Relaxed structures from a DFT study of interstitial Cl in amorphous In-Ga-Zn oxide (In:Ga:Zn = 3:2:1)

They can include metastable forms and reference structures, such as a clean host or a free molecule. Learned potentials proposed many of the starting structures, and made any amorphous part.

A periodic cell (ClGa24In36O102Zn12, charge -1), relaxed in r2SCAN:
175
Lattice="13.0886 0 0 0 13.0886 0 0 0 13.0886" pbc="T T T"
O 8.327 9.93 0.024
O 2.848 0.63 0.091
O 5.125 2.904 0.143
O 3.044 10.798 0.222
O 10.628 0.451 0.442
O 3.741 5.349 0.406
Ga 7.55 8.284 0.377
In 12.579 7.318 0.589
O 3.26 8.135 0.624
O 0.115 1.217 0.851
O 10.776 8.378 0.959
O 7.842 4.65 1.134
O 11.652 5.369 1.114
In 7.176 11.511 1.105
O 0.495 9.149 1.235
O 5.488 10.313 1.169
Ga 1.845 1.514 1.363
Ga 8.379 2.859 1.376
O 10.192 3.128 1.381
Zn 4.704 6.864 1.376
O 5.672 0.091 1.503
O 11.297 11.142 1.586
In 3.741 12.237 1.556
Zn 11.571 1.85 1.758
In 4.282 3.85 1.798
In 0.739 4.719 1.816
O 2.201 3.249 1.899
O 7.581 7.791 2.158
Zn 2.163 8.364 2.237
Zn 10.234 12.55 2.28
O 5.531 5.461 2.412
O 1.103 6.641 2.463
Ga 7.343 5.834 2.612
O 2.624 0.555 2.721
O 8.457 11.871 2.653
In 9.669 8.106 2.753
In 12.622 10.134 2.826
In 10.568 4.514 2.857
Zn 5.048 9.58 2.947
O 7.761 2.244 2.992
O 12.493 3.542 3.003
Zn 6.069 1.266 3.084
O 9.194 6.039 3.091
O 4.075 7.931 3.187
O 11.365 0.687 3.309
O 3.808 11.095 3.342
O 4.65 2.637 3.588
O 10.942 9.438 3.825
O 0.559 11.727 3.774
O 1.219 9.075 3.853
Cl 11.627 6.533 4.04
Ga 12.867 0.213 4.178
O 6.377 10.371 4.168
Ga 7.783 11.985 4.385
O 6.134 12.949 4.404
O 7.152 5.318 4.452
In 3.021 1.493 4.557
In 0.895 7.028 4.574
O 0.865 1.677 4.718
Ga 0.103 3.392 4.677
O 9.721 3.693 4.719
Ga 8.506 2.21 4.821
In 2.21 10.743 4.762
O 8.912 0.351 4.93
O 1.191 4.845 4.904
O 3.984 5.272 4.914
Ga 4.059 7.166 4.863
O 8.825 8.111 4.871
In 5.676 4.005 4.975
Ga 4.925 11.626 4.965
In 8.845 6.01 5.363
In 7.029 8.953 5.504
O 3.3 12.704 5.467
O 6.793 2.359 5.587
In 10.242 9.536 5.732
O 5.586 7.449 5.809
O 4.06 10.165 5.826
O 8.503 10.843 5.755
O 2.522 7.419 5.858
O 12.317 0.023 5.98
Ga 2.669 4.602 5.998
O 2.86 2.776 6.29
O 12.281 3.228 6.264
O 12.928 7.481 6.361
In 10.274 0.11 6.484
Zn 5.996 0.953 6.625
O 10.4 5.514 6.628
O 1.093 10.482 6.587
O 9.436 2.183 6.74
Ga 10.532 3.673 6.672
O 11.121 11.01 6.881
O 5.975 12.099 6.881
O 5.732 4.545 7.092
In 0.18 1.597 7.187
Ga 6.084 6.357 7.243
O 7.867 6.713 7.197
Ga 12.878 11.637 7.186
Ga 11.526 6.812 7.353
In 1.315 8.569 7.355
Zn 3.031 12.525 7.404
O 10.357 8.279 7.495
O 6.784 9.407 7.542
Zn 5.013 10.244 7.495
O 2.445 5.053 7.762
In 7.785 11.347 7.784
O 1.151 12.902 7.843
O 4.198 0.976 7.865
O 9.149 12.912 8.22
O 11.589 1.085 8.363
O 6.642 1.674 8.486
In 2.986 2.539 8.647
Ga 6.139 3.516 8.603
Zn 0.649 4.79 8.563
In 8.302 8.177 8.643
In 8.726 1.959 8.746
O 0.836 2.875 8.762
O 10.461 3.672 8.785
O 12.227 5.903 8.769
O 5.352 6.898 8.818
O 2.79 8.437 8.819
O 3.92 11.262 8.753
O 12.932 8.654 8.927
In 11.154 9.69 9.018
O 9.109 10.162 9.041
In 3.324 6.376 9.084
O 12.312 11.488 9.095
O 7.841 3.921 9.197
In 5.311 13.048 9.335
O 4.571 3.676 9.556
O 6.804 11.705 9.627
Ga 9.347 4.843 9.709
O 9.407 6.674 9.768
In 10.694 12.71 9.772
Ga 3.239 9.93 9.881
O 2.415 0.852 10.038
In 11.736 2.426 10.016
In 0.896 12.524 10.02
O 1.474 5.735 10.239
In 12.978 7.155 10.333
O 9.777 1.426 10.505
O 7.459 8.635 10.554
O 1.802 10.763 10.63
In 5.798 7.429 10.895
O 12.472 0.602 10.998
O 3.975 6.336 11.045
In 7.989 10.71 11.008
O 4.923 0.918 11.131
O 10.757 9.024 11.098
O 4.432 9.279 11.123
Ga 9.913 7.428 11.408
O 9.86 11.704 11.419
O 2.746 3.22 11.533
Zn 1.105 4.155 11.52
O 6.482 5.374 11.477
Ga 3.187 1.425 11.586
O 12.321 3.639 11.567
O 9.521 4.548 11.63
In 4.619 4.329 11.712
O 11.525 6.515 11.786
O 0.864 8.077 11.962
Zn 9.149 0.552 12.24
O 12.672 11.377 12.341
In 2.459 6.686 12.407
O 7.386 12.461 12.364
Ga 11.2 4.763 12.497
Ga 7.97 5.213 12.482
O 8.621 6.985 12.642
In 1.218 10.118 12.564
Ga 12.279 0.033 12.801
In 6.128 1.115 12.78
O 7.977 1.993 12.942
In 10.738 10.285 12.875
O 0.855 5.497 12.985
O 5.801 7.922 13.021
Ga 4.39 9.471 12.981

A periodic cell (ClGa24In36O102Zn12, charge -1), relaxed in HSE06:
175
Lattice="13.0886 0 0 0 13.0886 0 0 0 13.0886" pbc="T T T"
O 8.311 9.93 0.017
O 2.845 0.639 0.092
O 5.141 2.914 0.126
O 3.016 10.792 0.247
O 3.75 5.354 0.395
Ga 7.554 8.282 0.375
O 10.624 0.421 0.461
In 12.577 7.318 0.572
O 3.254 8.132 0.621
O 0.114 1.195 0.863
O 10.768 8.346 0.946
O 7.876 4.652 1.131
O 11.656 5.37 1.11
In 7.155 11.51 1.094
O 0.472 9.133 1.231
O 5.479 10.316 1.163
Ga 1.843 1.526 1.357
Ga 8.387 2.857 1.379
O 10.198 3.108 1.425
Zn 4.713 6.867 1.374
O 5.647 0.089 1.481
O 11.233 11.077 1.63
In 3.718 12.251 1.554
Zn 11.576 1.825 1.782
In 4.296 3.856 1.775
In 0.747 4.728 1.821
O 2.207 3.264 1.864
O 7.623 7.768 2.144
Zn 2.152 8.356 2.233
Zn 10.221 12.534 2.295
O 5.557 5.454 2.38
O 1.112 6.629 2.487
Ga 7.362 5.822 2.614
O 8.419 11.873 2.643
O 2.625 0.577 2.718
In 9.694 8.073 2.751
In 12.617 10.127 2.834
In 10.586 4.507 2.867
Zn 5.034 9.608 2.946
O 7.751 2.241 2.982
O 12.516 3.552 3.014
Zn 6.056 1.266 3.067
O 9.213 6.025 3.119
O 4.093 7.942 3.177
O 11.379 0.656 3.326
O 3.784 11.111 3.34
O 4.659 2.659 3.562
O 1.21 9.085 3.839
O 10.974 9.36 3.841
O 0.532 11.721 3.813
Cl 11.646 6.482 4.073
Ga 12.881 0.228 4.215
O 6.359 10.377 4.186
Ga 7.747 11.973 4.375
O 6.11 12.95 4.395
In 3.039 1.514 4.549
O 7.163 5.302 4.452
In 0.904 7.028 4.58
O 0.893 1.688 4.732
Ga 0.13 3.397 4.689
O 9.729 3.651 4.708
Ga 8.488 2.198 4.796
In 2.192 10.735 4.763
O 8.883 0.344 4.906
O 1.225 4.838 4.915
O 4.02 5.312 4.913
Ga 4.071 7.195 4.857
O 8.81 8.119 4.873
In 5.672 4.007 4.985
Ga 4.89 11.649 4.95
In 8.822 6.039 5.377
In 7.032 8.973 5.51
O 3.291 12.731 5.463
O 6.793 2.365 5.583
In 10.237 9.528 5.724
O 8.507 10.848 5.743
O 2.527 7.499 5.812
O 5.592 7.478 5.815
O 4.035 10.216 5.841
O 12.299 0.08 6.016
Ga 2.716 4.62 5.991
O 3.043 2.821 6.247
O 12.281 3.23 6.259
In 10.24 0.054 6.425
O 12.946 7.453 6.369
Zn 6.007 0.955 6.634
Ga 10.521 3.657 6.594
O 10.371 5.499 6.627
O 1.072 10.477 6.586
O 9.466 2.15 6.737
O 11.116 11.047 6.793
O 6.008 12.103 6.89
O 5.764 4.566 7.096
Ga 6.078 6.381 7.249
O 7.859 6.738 7.208
Ga 12.862 11.642 7.175
In 0.128 1.608 7.251
Ga 11.526 6.791 7.34
In 1.306 8.57 7.35
Zn 3.02 12.511 7.402
O 10.384 8.282 7.483
O 6.798 9.423 7.537
Zn 5.028 10.278 7.492
O 2.449 5.198 7.701
In 7.802 11.346 7.785
O 1.131 12.893 7.848
O 4.215 0.934 7.882
O 9.176 12.906 8.195
O 11.617 1.115 8.476
O 6.656 1.682 8.481
Zn 0.69 4.805 8.516
In 3.041 2.496 8.625
O 0.983 2.906 8.637
Ga 6.148 3.523 8.599
In 8.296 8.187 8.648
In 8.737 1.966 8.723
O 10.437 3.656 8.821
O 12.243 5.894 8.752
O 5.345 6.916 8.825
O 2.763 8.461 8.824
O 3.929 11.262 8.771
O 12.931 8.64 8.938
In 11.157 9.657 9.049
O 9.127 10.151 9.027
In 3.321 6.42 9.086
O 12.275 11.473 9.073
O 7.835 3.916 9.214
In 5.335 13.032 9.344
O 4.577 3.65 9.546
O 6.837 11.713 9.626
Ga 9.337 4.846 9.708
O 9.4 6.677 9.765
In 10.673 12.691 9.767
Ga 3.215 9.948 9.891
O 2.388 0.858 10.048
In 0.871 12.539 10.002
In 11.614 2.408 10.122
O 1.479 5.724 10.231
In 12.998 7.13 10.32
O 9.722 1.388 10.509
O 7.429 8.651 10.531
O 1.779 10.79 10.642
In 5.789 7.435 10.904
O 12.451 0.568 11.029
O 3.967 6.34 11.039
In 7.99 10.701 11.01
O 4.917 0.891 11.132
O 10.735 9.024 11.11
O 4.399 9.284 11.134
Ga 9.918 7.418 11.403
O 9.853 11.685 11.414
Zn 1.118 4.16 11.517
O 6.471 5.382 11.489
Ga 3.184 1.419 11.581
O 2.758 3.215 11.553
O 12.322 3.635 11.58
O 9.528 4.565 11.636
In 4.613 4.332 11.704
O 11.537 6.518 11.769
O 0.869 8.07 11.953
Zn 9.134 0.517 12.261
In 2.465 6.687 12.413
O 12.645 11.342 12.41
O 7.371 12.452 12.366
Ga 11.211 4.781 12.493
Ga 7.966 5.221 12.482
O 8.608 6.992 12.614
In 1.206 10.109 12.567
Ga 12.274 0.009 12.822
In 6.121 1.116 12.774
In 10.722 10.269 12.892
O 7.971 1.966 12.969
O 0.86 5.507 12.992
O 5.805 7.935 13.017
Ga 4.371 9.477 12.987
